Relaxed surfaces of PBrS2Zn4 (I-42m)

Miller indices refer to the conventional cell with roughly a = 5.6 Å, c = 11.2 Å. A slab's termination, or an adsorbate's site, needn't be the most stable one. Unless it was free, the lattice is the bulk crystal's, which may come from another functional.

A (101) slab (6 Br, 6 P, 12 S and 24 Zn atoms), relaxed in r2SCAN with the first 22 atoms held:
48
Lattice="6.809 0 0 -2.3366 10.0901 0 0 0 28.7801" pbc="T T F"
Zn 0.239 4.605 11.19
Zn 2.476 9.65 11.19
Br 4.573 4.009 11.917
Br 0 9.054 11.917
Zn 1.115 1.199 12.643
Zn 3.352 6.244 12.643
S 5.741 0.473 13.153
S 1.168 5.518 13.153
Zn 4.54 2.331 13.965
Zn -0.033 7.376 13.965
P 2.337 1.982 14.39
P 4.573 7.027 14.39
Zn 1.115 3.849 14.816
Zn 3.352 8.894 14.816
S 5.741 3.491 15.627
S 1.168 8.537 15.627
Zn 2.576 0.551 16.137
Zn 4.812 5.596 16.137
Br 2.337 5.001 16.863
Br -2.236 10.046 16.863
Zn 5.688 2.19 17.59
Zn 1.115 7.235 17.59
Br 2.223 7.986 6.878
S 3.183 4.408 8.073
S -1.18 9.506 8.147
Zn 1.064 9.697 8.155
Zn 5.208 5.053 8.41
Zn 2.204 6.403 8.79
Zn 0.07 1.072 9.201
P 4.624 1.025 9.407
P 0.023 6.068 9.457
Zn 3.282 2.833 9.788
Zn -1.336 7.904 9.79
S 3.327 7.509 10.646
S 1.157 2.497 10.69
S 3.498 1.453 18.11
S -1.033 6.43 18.114
Zn 2.339 3.321 19.002
Zn 4.602 8.221 18.984
P 0.059 3.079 19.325
P 2.368 8.005 19.382
Zn 0.947 9.743 19.558
Zn 5.592 4.899 20
Zn 0.421 1.175 20.315
S 3.466 4.381 20.677
Zn 2.101 6.168 20.681
S -1.009 9.342 20.662
Br 0.026 5.934 21.908

A (101) slab (6 Br, 6 P, 12 S and 24 Zn atoms), relaxed in r2SCAN:
48
Lattice="5.5184 0 0 0 12.4498 0 0 0 28.7801" pbc="T T F"
Br 0.052 4.978 6.874
S 0.063 1.231 8.105
Zn 4.488 3.218 8.141
S 2.841 7.385 8.09
Zn 1.449 8.983 8.43
Zn 1.502 5.597 8.822
Zn 4.427 12.114 9.193
P 2.728 3.763 9.434
P 5.333 10.029 9.443
Zn 1.583 1.829 9.733
Zn 4.256 8.001 9.818
S 5.508 6.225 10.643
S 2.707 0.009 10.705
Zn 3.882 4.592 11.207
Zn 1.117 10.761 11.217
Br 5.48 2.543 11.899
Br 2.694 8.78 11.902
Zn 1.136 6.729 12.618
Zn 3.93 0.58 12.666
S 2.695 5.057 13.17
S 5.452 11.289 13.166
Zn 1.469 3.196 13.941
Zn 4.252 9.428 13.965
P 2.697 1.341 14.413
P 5.456 7.55 14.367
Zn 4.229 5.695 14.839
Zn 1.493 11.912 14.815
S 5.455 3.834 15.61
S 2.693 10.051 15.614
Zn 1.17 8.311 16.114
Zn 3.895 2.162 16.162
Br 5.453 0.111 16.878
Br 2.721 6.347 16.881
Zn 1.123 4.298 17.573
Zn 3.876 10.58 17.563
S 2.749 2.665 18.137
S 5.467 8.881 18.075
Zn 1.497 0.889 18.962
Zn 4.342 7.062 19.047
P 5.488 5.128 19.346
P 2.574 11.311 19.337
Zn 1.668 9.226 19.587
Zn 4.262 3.293 19.959
Zn 4.208 12.357 20.351
Zn 1.729 5.673 20.639
S 0.082 1.505 20.69
S 2.822 7.659 20.675
Br 2.811 3.912 21.906

A (101) slab (3 Br, 3 P, 6 S and 12 Zn atoms), relaxed in r2SCAN with the first 10 atoms held:
24
Lattice="5.5184 0 0 -2.7592 6.2249 0 0 0 28.0533" pbc="T T F"
Zn -1.548 4.578 11.19
Br 0 2.556 11.917
Zn 3.971 0.534 12.643
S 2.759 5.057 13.153
Zn 1.548 3.206 13.965
P 2.759 1.333 14.39
Zn -1.212 5.685 14.816
S 0 3.834 15.627
Zn 3.971 2.132 16.137
Br 0 0.11 16.863
Br 0.097 4.969 6.965
S 0.093 1.192 8.149
Zn -0.972 3.171 8.184
Zn 1.604 5.618 8.829
P 2.768 3.736 9.47
Zn 1.688 1.737 9.646
S 0.057 6.206 10.728
Zn 1.156 4.359 17.512
S 2.748 2.648 18.152
Zn 1.532 0.802 18.864
P -0.093 5.077 19.356
Zn -1.071 3.05 19.62
Zn 1.565 6.067 20.366
S 0.169 1.483 20.704

A (110) slab (3 Br, 3 P, 6 S and 12 Zn atoms), relaxed in r2SCAN with the first 8 atoms held:
24
Lattice="6.809 0 0 -2.3366 6.3956 0 0 0 23.933" pbc="T T F"
Zn 3.457 2.344 10.872
S 3.405 0 11.11
S -1.168 3.198 11.11
Zn -1.115 5.542 11.347
P 0 0 13.061
Zn -0.239 2.258 13.061
Br 2.236 3.198 13.061
Zn 2.269 5.845 13.061
S 3.545 0.012 7.155
S 5.678 3.062 7.155
Zn -0.622 5.196 7.457
Zn 3.584 2.255 7.677
Zn 0.013 2.621 9.134
Zn 2.015 5.484 9.134
Br -2.282 6.357 9.075
P 2.207 3.218 9.171
Zn -1.164 5.576 14.845
S -1.165 3.205 15.016
S 1.063 6.39 15.016
Zn 3.55 2.279 15.641
Zn 0.47 2.5 16.43
Zn 2.285 5.096 16.43
Br 6.79 0.013 16.998
P 2.378 3.098 17.416

A (211) slab (5 Br, 5 P, 10 S and 20 Zn atoms), relaxed in r2SCAN with the first 15 atoms held:
40
Lattice="6.809 0 0 0.1004 10.3566 0 0 0 26.3385" pbc="T T F"
Zn 5.794 2.929 11.375
Br 0.1 8.886 11.435
Zn 4.434 9.757 11.789
S 5.741 5.189 12.038
Zn 3.558 6.07 12.139
P 4.573 1.492 12.64
Zn 2.37 2.001 12.847
S 3.505 8.151 13.243
Br 2.337 4.454 13.845
Zn 1.322 8.853 13.785
Zn 6.67 5.324 14.199
S 1.168 0.757 14.447
Zn 5.794 1.637 14.549
P 0.1 7.416 15.05
Zn 4.706 7.926 15.257
P 0.195 0.195 7.44
Zn 6.616 8.459 7.845
S 5.76 6.546 8.407
Zn 5.056 0.489 8.542
Br 4.572 2.945 8.858
Zn 3.795 7.347 9.178
Zn 1.254 0.232 9.482
S 3.533 9.624 9.587
Zn 2.492 3.764 9.91
P 2.319 5.972 10.175
Zn 0.093 6.415 10.466
S 1.159 2.178 10.805
S 5.795 3.721 15.668
Zn 3.676 4.617 16.295
Br 4.705 0.07 16.356
Zn 2.152 0.866 16.591
S 3.547 6.789 16.856
Zn 1.327 7.443 17
P 2.312 3.044 17.324
Zn 0.187 3.811 17.811
S 1.526 9.598 18.041
Zn 6.479 0.497 18.31
Zn 3.924 2.655 18.741
Br 0.14 6.034 18.751
S 5.951 2.336 19.434

A (102) slab (6 Br, 6 P, 12 S and 24 Zn atoms), relaxed in r2SCAN:
48
Lattice="5.5184 0 0 0 15.6958 0 0 0 24.1222" pbc="T T F"
P 0.174 11.915 6.776
Br 5.399 4.06 7.1
S 0.08 7.838 7.088
S 5.501 15.661 7.055
Zn 4.81 9.962 7.36
Zn 4.427 13.621 7.543
Zn 4.334 1.691 7.761
Zn 4.281 6.204 7.758
Zn 1.527 0.033 8.746
Zn 1.074 12.056 8.871
P 2.606 2.017 9.13
Br 2.752 9.873 9.08
S 2.714 13.767 9.115
Zn 1.41 3.944 9.242
S 2.625 5.952 9.227
Zn 1.152 7.83 9.168
S 5.397 3.996 11.048
Zn 4.218 6.041 11.04
S 5.472 11.841 11.014
Br 5.422 0.115 11.057
Zn 3.818 2.227 11.062
P 5.454 7.951 11.091
Zn 3.911 13.59 11.126
Zn 4.224 9.859 11.314
Zn 1.464 11.919 12.809
Zn 1.152 8.188 12.996
P 2.694 13.826 13.031
Zn 1.459 0.041 13.083
S 2.638 2.086 13.075
Zn 1.059 3.854 13.061
Br 2.663 5.966 13.066
S 2.713 9.936 13.108
S 5.385 0.13 14.895
Zn 4.17 2.138 14.88
P 5.365 4.065 14.993
S 5.474 8.011 15.007
Br 5.512 11.905 15.042
Zn 3.911 13.947 14.954
Zn 3.833 9.721 15.251
Zn 4.286 6.048 15.377
Zn 1.575 4.391 16.361
Zn 1.522 15.574 16.364
Zn 1.668 8.157 16.579
Zn 2.051 11.816 16.762
Br 2.64 2.022 17.022
S 2.839 13.94 17.034
S 2.741 6.117 17.068
P 2.933 9.863 17.346
